Relaxed structures from a DFT study of a single Al adatom on Si(111), with one Cl on each top Si atom

They can include metastable forms and reference structures, such as a clean host or a free molecule. Learned potentials proposed many of the starting structures, and made any amorphous part.

A clean slab (Cl9H9Si54), relaxed in r2SCAN+rVV10 with the first 27 atoms held:
72
Lattice="11.531 0 0 -5.7655 9.9861 0 0 0 26.1" pbc="T T F"
H 1.921 1.11 2
H 5.765 1.11 2
H 9.609 1.11 2
H 0 4.439 2
H 3.843 4.439 2
H 7.687 4.439 2
H -1.922 7.767 2
H 1.921 7.767 2
H 5.765 7.767 2
Si 1.921 1.11 3.495
Si 5.765 1.11 3.495
Si 9.609 1.11 3.495
Si 0 4.439 3.495
Si 3.843 4.439 3.495
Si 7.687 4.439 3.495
Si -1.922 7.767 3.495
Si 1.921 7.767 3.495
Si 5.765 7.767 3.495
Si 0 0 4.28
Si 3.843 0 4.28
Si 7.687 0 4.28
Si -1.922 3.329 4.28
Si 1.921 3.329 4.28
Si 5.765 3.329 4.28
Si -3.844 6.658 4.28
Si 0 6.658 4.28
Si 3.843 6.658 4.28
Si 0 0 6.628
Si 3.843 0 6.628
Si 7.687 0 6.628
Si -1.922 3.329 6.628
Si 1.921 3.329 6.628
Si 5.765 3.329 6.628
Si -3.844 6.658 6.628
Si 0 6.658 6.628
Si 3.843 6.658 6.628
Si 0 2.219 7.412
Si 3.843 2.219 7.412
Si 7.687 2.219 7.412
Si -1.922 5.548 7.412
Si 1.921 5.548 7.412
Si 5.765 5.548 7.412
Si -3.844 8.877 7.412
Si 0 8.877 7.412
Si 3.843 8.877 7.412
Si 0 2.219 9.767
Si 3.843 2.219 9.767
Si 7.687 2.219 9.767
Si -1.922 5.548 9.767
Si 1.921 5.548 9.767
Si 5.765 5.548 9.767
Si -3.844 8.877 9.767
Si 0 8.877 9.767
Si 3.843 8.877 9.767
Si 1.921 1.11 10.535
Si 5.765 1.11 10.535
Si 9.609 1.11 10.535
Si 0 4.439 10.535
Si 3.843 4.439 10.535
Si 7.687 4.439 10.535
Si -1.922 7.767 10.535
Si 1.921 7.767 10.535
Si 5.765 7.767 10.535
Cl 1.921 1.11 12.597
Cl 5.765 1.11 12.597
Cl 9.609 1.11 12.597
Cl 0 4.439 12.597
Cl 3.843 4.439 12.597
Cl 7.687 4.439 12.597
Cl -1.922 7.767 12.597
Cl 1.921 7.767 12.597
Cl 5.765 7.767 12.597

A clean slab (Cl9H9Si54), relaxed in rev-vdW-DF2 with the first 27 atoms held:
72
Lattice="11.531 0 0 -5.7655 9.9861 0 0 0 26.1" pbc="T T F"
H 1.921 1.11 2
H 5.765 1.11 2
H 9.609 1.11 2
H 0 4.439 2
H 3.843 4.439 2
H 7.687 4.439 2
H -1.922 7.767 2
H 1.921 7.767 2
H 5.765 7.767 2
Si 1.921 1.11 3.495
Si 5.765 1.11 3.495
Si 9.609 1.11 3.495
Si 0 4.439 3.495
Si 3.843 4.439 3.495
Si 7.687 4.439 3.495
Si -1.922 7.767 3.495
Si 1.921 7.767 3.495
Si 5.765 7.767 3.495
Si 0 0 4.28
Si 3.843 0 4.28
Si 7.687 0 4.28
Si -1.922 3.329 4.28
Si 1.921 3.329 4.28
Si 5.765 3.329 4.28
Si -3.844 6.658 4.28
Si 0 6.658 4.28
Si 3.843 6.658 4.28
Si 0 0 6.636
Si 3.843 0 6.636
Si 7.687 0 6.636
Si -1.922 3.329 6.636
Si 1.921 3.329 6.636
Si 5.765 3.329 6.636
Si -3.844 6.658 6.636
Si 0 6.658 6.636
Si 3.843 6.658 6.636
Si 0 2.219 7.429
Si 3.843 2.219 7.429
Si 7.687 2.219 7.429
Si -1.922 5.548 7.429
Si 1.921 5.548 7.429
Si 5.765 5.548 7.429
Si -3.844 8.877 7.429
Si 0 8.877 7.429
Si 3.843 8.877 7.429
Si 0 2.219 9.792
Si 3.843 2.219 9.792
Si 7.687 2.219 9.792
Si -1.922 5.548 9.792
Si 1.921 5.548 9.792
Si 5.765 5.548 9.792
Si -3.844 8.877 9.792
Si 0 8.877 9.792
Si 3.843 8.877 9.792
Si 1.921 1.11 10.566
Si 5.765 1.11 10.566
Si 9.609 1.11 10.566
Si 0 4.439 10.566
Si 3.843 4.439 10.566
Si 7.687 4.439 10.566
Si -1.922 7.767 10.566
Si 1.921 7.767 10.566
Si 5.765 7.767 10.566
Cl 1.921 1.11 12.642
Cl 5.765 1.11 12.642
Cl 9.609 1.11 12.642
Cl 0 4.439 12.642
Cl 3.843 4.439 12.642
Cl 7.687 4.439 12.642
Cl -1.922 7.767 12.642
Cl 1.921 7.767 12.642
Cl 5.765 7.767 12.642

A clean slab (Cl9H9Si54), relaxed in PBEsol with the first 27 atoms held:
72
Lattice="11.531 0 0 -5.7655 9.9861 0 0 0 26.1" pbc="T T F"
H 1.921 1.11 2
H 5.765 1.11 2
H 9.609 1.11 2
H 0 4.439 2
H 3.843 4.439 2
H 7.687 4.439 2
H -1.922 7.767 2
H 1.921 7.767 2
H 5.765 7.767 2
Si 1.921 1.11 3.495
Si 5.765 1.11 3.495
Si 9.609 1.11 3.495
Si 0 4.439 3.495
Si 3.843 4.439 3.495
Si 7.687 4.439 3.495
Si -1.922 7.767 3.495
Si 1.921 7.767 3.495
Si 5.765 7.767 3.495
Si 0 0 4.28
Si 3.843 0 4.28
Si 7.687 0 4.28
Si -1.922 3.329 4.28
Si 1.921 3.329 4.28
Si 5.765 3.329 4.28
Si -3.844 6.658 4.28
Si 0 6.658 4.28
Si 3.843 6.658 4.28
Si 0 0 6.625
Si 3.843 0 6.625
Si 7.687 0 6.625
Si -1.922 3.329 6.625
Si 1.921 3.329 6.625
Si 5.765 3.329 6.625
Si -3.844 6.658 6.625
Si 0 6.658 6.625
Si 3.843 6.658 6.625
Si 0 2.219 7.406
Si 3.843 2.219 7.406
Si 7.687 2.219 7.406
Si -1.922 5.548 7.406
Si 1.921 5.548 7.406
Si 5.765 5.548 7.406
Si -3.844 8.877 7.406
Si 0 8.877 7.406
Si 3.843 8.877 7.406
Si 0 2.219 9.76
Si 3.843 2.219 9.76
Si 7.687 2.219 9.76
Si -1.922 5.548 9.76
Si 1.921 5.548 9.76
Si 5.765 5.548 9.76
Si -3.844 8.877 9.76
Si 0 8.877 9.76
Si 3.843 8.877 9.76
Si 1.921 1.11 10.526
Si 5.765 1.11 10.526
Si 9.609 1.11 10.526
Si 0 4.439 10.526
Si 3.843 4.439 10.526
Si 7.687 4.439 10.526
Si -1.922 7.767 10.526
Si 1.921 7.767 10.526
Si 5.765 7.767 10.526
Cl 1.921 1.11 12.591
Cl 5.765 1.11 12.591
Cl 9.609 1.11 12.591
Cl 0 4.439 12.591
Cl 3.843 4.439 12.591
Cl 7.687 4.439 12.591
Cl -1.922 7.767 12.591
Cl 1.921 7.767 12.591
Cl 5.765 7.767 12.591
